Relaxed structures from a DFT study of MoCl adsorbed on Mo(110)

They can include metastable forms and reference structures, such as a clean host or a free molecule. Learned potentials proposed many of the starting structures, and made any amorphous part.

A slab (ClMo65), relaxed in rev-vdW-DF2 with the first 32 atoms held:
66
Lattice="10.9074 0 0 -3.6358 10.2836 0 0 0 22.5" pbc="T T F"
Mo 0 0 6
Mo 2.727 0 6
Mo 5.454 0 6
Mo 8.181 0 6
Mo -0.909 2.571 6
Mo 1.818 2.571 6
Mo 4.545 2.571 6
Mo 7.272 2.571 6
Mo -1.818 5.142 6
Mo 0.909 5.142 6
Mo 3.636 5.142 6
Mo 6.363 5.142 6
Mo -2.727 7.713 6
Mo 0 7.713 6
Mo 2.727 7.713 6
Mo 5.454 7.713 6
Mo 0.909 1.285 8.226
Mo 3.636 1.285 8.226
Mo 6.363 1.285 8.226
Mo 9.089 1.285 8.226
Mo 0 3.856 8.226
Mo 2.727 3.856 8.226
Mo 5.454 3.856 8.226
Mo 8.181 3.856 8.226
Mo -0.909 6.427 8.226
Mo 1.818 6.427 8.226
Mo 4.545 6.427 8.226
Mo 7.272 6.427 8.226
Mo -1.818 8.998 8.226
Mo 0.909 8.998 8.226
Mo 3.636 8.998 8.226
Mo 6.363 8.998 8.226
Mo 1.792 2.553 10.449
Mo 5.477 7.747 10.428
Mo 0.004 0.004 10.47
Mo 8.175 0.009 10.463
Mo 4.524 2.559 10.454
Mo 7.266 2.578 10.469
Mo 9.979 2.573 10.456
Mo 0.913 5.131 10.486
Mo 3.629 5.126 10.451
Mo 9.088 5.138 10.463
Mo 6.363 5.158 10.461
Mo -2.712 7.709 10.459
Mo 0.01 7.704 10.466
Mo 2.732 7.723 10.457
Mo -0.904 10.272 10.462
Mo 1.82 10.282 10.455
Mo 0.913 1.267 12.57
Mo 3.655 1.258 12.602
Mo 6.368 1.273 12.616
Mo 9.089 1.288 12.604
Mo -0.038 3.891 12.641
Mo 8.198 3.85 12.624
Mo 7.272 6.402 12.638
Mo -0.951 6.463 12.603
Mo 4.572 6.485 12.597
Mo -1.821 8.994 12.607
Mo 0.925 8.952 12.61
Mo 3.615 9.042 12.621
Mo 6.351 8.989 12.575
Mo 2.763 3.787 12.669
Mo 5.461 3.831 12.685
Mo 1.819 6.449 12.684
Mo 4.042 5.019 14.422
Cl 1.455 4.701 14.711

A slab (ClMo65), relaxed in rev-vdW-DF2 with the first 32 atoms held:
66
Lattice="10.9074 0 0 -3.6358 10.2836 0 0 0 22.5" pbc="T T F"
Mo 0 0 6
Mo 2.727 0 6
Mo 5.454 0 6
Mo 8.181 0 6
Mo -0.909 2.571 6
Mo 1.818 2.571 6
Mo 4.545 2.571 6
Mo 7.272 2.571 6
Mo -1.818 5.142 6
Mo 0.909 5.142 6
Mo 3.636 5.142 6
Mo 6.363 5.142 6
Mo -2.727 7.713 6
Mo 0 7.713 6
Mo 2.727 7.713 6
Mo 5.454 7.713 6
Mo 0.909 1.285 8.226
Mo 3.636 1.285 8.226
Mo 6.363 1.285 8.226
Mo 9.089 1.285 8.226
Mo 0 3.856 8.226
Mo 2.727 3.856 8.226
Mo 5.454 3.856 8.226
Mo 8.181 3.856 8.226
Mo -0.909 6.427 8.226
Mo 1.818 6.427 8.226
Mo 4.545 6.427 8.226
Mo 7.272 6.427 8.226
Mo -1.818 8.998 8.226
Mo 0.909 8.998 8.226
Mo 3.636 8.998 8.226
Mo 6.363 8.998 8.226
Mo 4.535 2.544 10.436
Mo 6.353 5.148 10.448
Mo -2.704 7.731 10.436
Mo 2.726 0.001 10.47
Mo 8.176 0 10.459
Mo 10.899 0.003 10.471
Mo 1.812 2.578 10.471
Mo 7.266 2.565 10.468
Mo 9.993 2.575 10.463
Mo -1.814 5.149 10.468
Mo 0.907 5.146 10.46
Mo 3.636 5.133 10.47
Mo 0.009 7.71 10.46
Mo 2.734 7.708 10.471
Mo 5.463 7.716 10.47
Mo 1.823 10.276 10.459
Mo 0.91 1.285 12.604
Mo 3.651 1.295 12.578
Mo 6.391 1.269 12.618
Mo 9.089 1.31 12.621
Mo -0.023 3.848 12.621
Mo 2.687 3.851 12.593
Mo 5.462 3.856 12.633
Mo -0.884 6.407 12.618
Mo 1.786 6.431 12.608
Mo 7.275 6.419 12.633
Mo -1.822 8.981 12.578
Mo 0.903 9.003 12.601
Mo 3.621 9.027 12.607
Mo 6.355 9.038 12.593
Mo 8.221 3.828 12.662
Mo 4.504 6.457 12.756
Mo 6.175 5.277 14.434
Cl 4.283 6.615 15.265

A slab (ClMo65), relaxed in rev-vdW-DF2 with the first 32 atoms held:
66
Lattice="10.9074 0 0 -3.6358 10.2836 0 0 0 22.5" pbc="T T F"
Mo 0 0 6
Mo 2.727 0 6
Mo 5.454 0 6
Mo 8.181 0 6
Mo -0.909 2.571 6
Mo 1.818 2.571 6
Mo 4.545 2.571 6
Mo 7.272 2.571 6
Mo -1.818 5.142 6
Mo 0.909 5.142 6
Mo 3.636 5.142 6
Mo 6.363 5.142 6
Mo -2.727 7.713 6
Mo 0 7.713 6
Mo 2.727 7.713 6
Mo 5.454 7.713 6
Mo 0.909 1.285 8.226
Mo 3.636 1.285 8.226
Mo 6.363 1.285 8.226
Mo 9.089 1.285 8.226
Mo 0 3.856 8.226
Mo 2.727 3.856 8.226
Mo 5.454 3.856 8.226
Mo 8.181 3.856 8.226
Mo -0.909 6.427 8.226
Mo 1.818 6.427 8.226
Mo 4.545 6.427 8.226
Mo 7.272 6.427 8.226
Mo -1.818 8.998 8.226
Mo 0.909 8.998 8.226
Mo 3.636 8.998 8.226
Mo 6.363 8.998 8.226
Mo 4.518 2.552 10.45
Mo -2.703 7.747 10.429
Mo 2.731 0.003 10.47
Mo 10.902 0.009 10.463
Mo 1.798 2.572 10.455
Mo 7.252 2.559 10.455
Mo 9.992 2.578 10.469
Mo 0.907 5.138 10.463
Mo 3.64 5.131 10.486
Mo 6.356 5.126 10.451
Mo -1.818 5.158 10.461
Mo 0.016 7.708 10.459
Mo 2.737 7.704 10.466
Mo 5.46 7.723 10.457
Mo 1.824 10.272 10.462
Mo 4.546 10.283 10.455
Mo 0.909 1.287 12.604
Mo 3.641 1.267 12.569
Mo 6.382 1.258 12.603
Mo 9.094 1.274 12.616
Mo 0.019 3.85 12.623
Mo 2.688 3.89 12.641
Mo -0.907 6.402 12.637
Mo 1.776 6.464 12.603
Mo 7.302 6.485 12.598
Mo -1.829 8.988 12.575
Mo 0.906 8.995 12.607
Mo 3.653 8.952 12.61
Mo 6.341 9.042 12.622
Mo 5.489 3.785 12.669
Mo 8.185 3.835 12.687
Mo 4.55 6.445 12.684
Mo 6.76 5.022 14.423
Cl 4.183 4.696 14.716

A slab (ClMo65), relaxed in rev-vdW-DF2 with the first 32 atoms held:
66
Lattice="10.9074 0 0 -3.6358 10.2836 0 0 0 22.5" pbc="T T F"
Mo 0 0 6
Mo 2.727 0 6
Mo 5.454 0 6
Mo 8.181 0 6
Mo -0.909 2.571 6
Mo 1.818 2.571 6
Mo 4.545 2.571 6
Mo 7.272 2.571 6
Mo -1.818 5.142 6
Mo 0.909 5.142 6
Mo 3.636 5.142 6
Mo 6.363 5.142 6
Mo -2.727 7.713 6
Mo 0 7.713 6
Mo 2.727 7.713 6
Mo 5.454 7.713 6
Mo 0.909 1.285 8.226
Mo 3.636 1.285 8.226
Mo 6.363 1.285 8.226
Mo 9.089 1.285 8.226
Mo 0 3.856 8.226
Mo 2.727 3.856 8.226
Mo 5.454 3.856 8.226
Mo 8.181 3.856 8.226
Mo -0.909 6.427 8.226
Mo 1.818 6.427 8.226
Mo 4.545 6.427 8.226
Mo 7.272 6.427 8.226
Mo -1.818 8.998 8.226
Mo 0.909 8.998 8.226
Mo 3.636 8.998 8.226
Mo 6.363 8.998 8.226
Mo -1.794 5.176 10.429
Mo 1.791 10.265 10.449
Mo 2.707 0.001 10.455
Mo 10.901 0.007 10.469
Mo -0.908 2.587 10.461
Mo 1.817 2.567 10.463
Mo 4.549 2.56 10.485
Mo 7.265 2.555 10.451
Mo 0.925 5.138 10.459
Mo 3.646 5.133 10.466
Mo 6.369 5.152 10.458
Mo 0.004 7.716 10.47
Mo 2.733 7.701 10.462
Mo 5.456 7.712 10.455
Mo 8.175 7.722 10.463
Mo 4.524 10.272 10.455
Mo 0.928 1.279 12.623
Mo 3.598 1.319 12.641
Mo 0.002 3.831 12.637
Mo 2.687 3.893 12.603
Mo 8.21 3.914 12.598
Mo -0.92 6.417 12.575
Mo 1.816 6.424 12.607
Mo 4.561 6.382 12.61
Mo 7.25 6.471 12.622
Mo -1.818 9 12.604
Mo 0.913 8.98 12.569
Mo 3.655 8.971 12.603
Mo 6.368 8.987 12.616
Mo 6.397 1.215 12.668
Mo 9.095 1.264 12.687
Mo 5.458 3.875 12.683
Mo 7.671 2.449 14.423
Cl 5.095 2.126 14.717
